Relaxed structures from a DFT study of Pt on Mo's site in Mo (Im-3m)

They can include metastable forms and reference structures, such as a clean host or a free molecule. Learned potentials proposed many of the starting structures, and made any amorphous part.

A periodic cell (Mo215Pt), relaxed in r2SCAN:
216
Lattice="-9.4532 9.4532 9.4532 9.4532 -9.4532 9.4532 9.4532 9.4532 -9.4532" pbc="T T T"
Mo 7.845 7.845 -7.845
Mo 6.292 6.292 -6.292
Mo 9.453 6.301 -6.301
Mo 6.301 9.453 -6.301
Mo 4.727 4.727 -4.727
Mo 7.879 4.729 -4.729
Mo 11.027 4.729 -4.729
Mo 4.729 7.879 -4.729
Mo 7.879 7.879 -4.724
Mo 4.729 11.027 -4.729
Mo 3.161 3.161 -3.161
Mo 6.303 3.15 -3.15
Mo 12.603 3.15 -3.15
Mo 3.15 6.303 -3.15
Mo 6.303 6.303 -3.15
Mo 9.453 6.302 -3.15
Mo 6.302 9.453 -3.15
Mo 3.15 12.603 -3.15
Mo 9.453 3.149 -3.149
Mo 3.149 9.453 -3.149
Mo 1.609 1.609 -1.609
Mo 4.729 1.574 -1.574
Mo 7.878 1.574 -1.574
Mo 11.028 1.574 -1.574
Mo 14.178 1.574 -1.574
Mo 1.574 4.729 -1.574
Mo 4.725 4.725 -1.574
Mo 7.877 4.727 -1.576
Mo 11.029 4.727 -1.576
Mo 1.574 7.878 -1.574
Mo 4.727 7.877 -1.576
Mo 7.879 7.879 -1.575
Mo 1.574 11.028 -1.574
Mo 4.727 11.029 -1.576
Mo 1.574 14.178 -1.574
Pt 0 0 0
Mo 3.092 0 0
Mo 6.282 0 0
Mo 9.453 0 0
Mo 12.624 0 0
Mo 15.814 0 0
Mo 0 3.092 0
Mo 3.153 3.153 0
Mo 6.303 3.151 0
Mo 9.453 3.151 0
Mo 12.604 3.151 0
Mo 0 6.282 0
Mo 3.151 6.303 0
Mo 6.304 6.304 0
Mo 9.453 6.303 0
Mo 0 9.453 0
Mo 3.151 9.453 0
Mo 6.303 9.453 0
Mo 0 12.624 0
Mo 3.151 12.604 0
Mo 0 15.814 0
Mo 1.609 -1.609 1.609
Mo 4.729 -1.574 1.574
Mo 7.878 -1.574 1.574
Mo 11.028 -1.574 1.574
Mo 14.178 -1.574 1.574
Mo -1.609 1.609 1.609
Mo 1.609 1.609 1.609
Mo 4.729 1.574 1.574
Mo 7.878 1.574 1.574
Mo 11.028 1.574 1.574
Mo 14.178 1.574 1.574
Mo -1.574 4.729 1.574
Mo 1.574 4.729 1.574
Mo 4.725 4.725 1.574
Mo 7.877 4.727 1.576
Mo 11.029 4.727 1.576
Mo -1.574 7.878 1.574
Mo 1.574 7.878 1.574
Mo 4.727 7.877 1.576
Mo 7.879 7.879 1.575
Mo -1.574 11.028 1.574
Mo 1.574 11.028 1.574
Mo 4.727 11.029 1.576
Mo -1.574 14.178 1.574
Mo 1.574 14.178 1.574
Mo 9.453 -3.149 3.149
Mo 0 0 3.092
Mo 9.453 3.149 3.149
Mo -3.149 9.453 3.149
Mo 3.149 9.453 3.149
Mo 3.161 -3.161 3.161
Mo 6.303 -3.15 3.15
Mo 12.603 -3.15 3.15
Mo 3.153 0 3.153
Mo 6.303 0 3.151
Mo 9.453 0 3.151
Mo 12.604 0 3.151
Mo -3.161 3.161 3.161
Mo 0 3.153 3.153
Mo 3.161 3.161 3.161
Mo 6.303 3.15 3.15
Mo 12.603 3.15 3.15
Mo -3.15 6.303 3.15
Mo 0 6.303 3.151
Mo 3.15 6.303 3.15
Mo 6.303 6.303 3.15
Mo 9.453 6.302 3.15
Mo 0 9.453 3.151
Mo 6.302 9.453 3.15
Mo -3.15 12.603 3.15
Mo 0 12.604 3.151
Mo 3.15 12.603 3.15
Mo 4.727 -4.727 4.727
Mo 7.879 -4.729 4.729
Mo 11.027 -4.729 4.729
Mo 1.574 -1.574 4.729
Mo 4.725 -1.574 4.725
Mo 7.877 -1.576 4.727
Mo 11.029 -1.576 4.727
Mo -1.574 1.574 4.729
Mo 1.574 1.574 4.729
Mo 4.725 1.574 4.725
Mo 7.877 1.576 4.727
Mo 11.029 1.576 4.727
Mo -4.727 4.727 4.727
Mo -1.574 4.725 4.725
Mo 1.574 4.725 4.725
Mo 4.727 4.727 4.727
Mo 7.879 4.729 4.729
Mo 11.027 4.729 4.729
Mo -4.729 7.879 4.729
Mo -1.576 7.877 4.727
Mo 1.576 7.877 4.727
Mo 4.729 7.879 4.729
Mo 7.879 7.879 4.724
Mo -4.729 11.027 4.729
Mo -1.576 11.029 4.727
Mo 1.576 11.029 4.727
Mo 4.729 11.027 4.729
Mo 6.292 -6.292 6.292
Mo 9.453 -6.301 6.301
Mo 3.15 -3.15 6.303
Mo 6.303 -3.15 6.303
Mo 9.453 -3.15 6.302
Mo 0 0 6.282
Mo 3.151 0 6.303
Mo 6.304 0 6.304
Mo 9.453 0 6.303
Mo -3.15 3.15 6.303
Mo 0 3.151 6.303
Mo 3.15 3.15 6.303
Mo 6.303 3.15 6.303
Mo 9.453 3.15 6.302
Mo -6.292 6.292 6.292
Mo -3.15 6.303 6.303
Mo 0 6.304 6.304
Mo 3.15 6.303 6.303
Mo 6.292 6.292 6.292
Mo 9.453 6.301 6.301
Mo -6.301 9.453 6.301
Mo -3.15 9.453 6.302
Mo 0 9.453 6.303
Mo 3.15 9.453 6.302
Mo 6.301 9.453 6.301
Mo 7.845 -7.845 7.845
Mo -7.845 7.845 7.845
Mo 7.845 7.845 7.845
Mo 4.729 -4.729 7.879
Mo 7.879 -4.724 7.879
Mo 1.574 -1.574 7.878
Mo 4.727 -1.576 7.877
Mo 7.879 -1.575 7.879
Mo -1.574 1.574 7.878
Mo 1.574 1.574 7.878
Mo 4.727 1.576 7.877
Mo 7.879 1.575 7.879
Mo -4.729 4.729 7.879
Mo -1.576 4.727 7.877
Mo 1.576 4.727 7.877
Mo 4.729 4.729 7.879
Mo 7.879 4.724 7.879
Mo -4.724 7.879 7.879
Mo -1.575 7.879 7.879
Mo 1.575 7.879 7.879
Mo 4.724 7.879 7.879
Mo 6.301 -6.301 9.453
Mo 6.302 -3.15 9.453
Mo 3.149 -3.149 9.453
Mo 0 0 9.453
Mo 3.151 0 9.453
Mo 6.303 0 9.453
Mo -3.149 3.149 9.453
Mo 3.149 3.149 9.453
Mo 0 3.151 9.453
Mo 6.302 3.15 9.453
Mo -6.301 6.301 9.453
Mo -3.15 6.302 9.453
Mo 0 6.303 9.453
Mo 3.15 6.302 9.453
Mo 6.301 6.301 9.453
Mo 4.729 -4.729 11.027
Mo 1.574 -1.574 11.028
Mo 4.727 -1.576 11.029
Mo -1.574 1.574 11.028
Mo 1.574 1.574 11.028
Mo 4.727 1.576 11.029
Mo -4.729 4.729 11.027
Mo -1.576 4.727 11.029
Mo 1.576 4.727 11.029
Mo 4.729 4.729 11.027
Mo 3.15 -3.15 12.603
Mo 0 0 12.624
Mo 3.151 0 12.604
Mo -3.15 3.15 12.603
Mo 0 3.151 12.604
Mo 3.15 3.15 12.603
Mo 1.574 -1.574 14.178
Mo -1.574 1.574 14.178
Mo 1.574 1.574 14.178
Mo 0 0 15.814
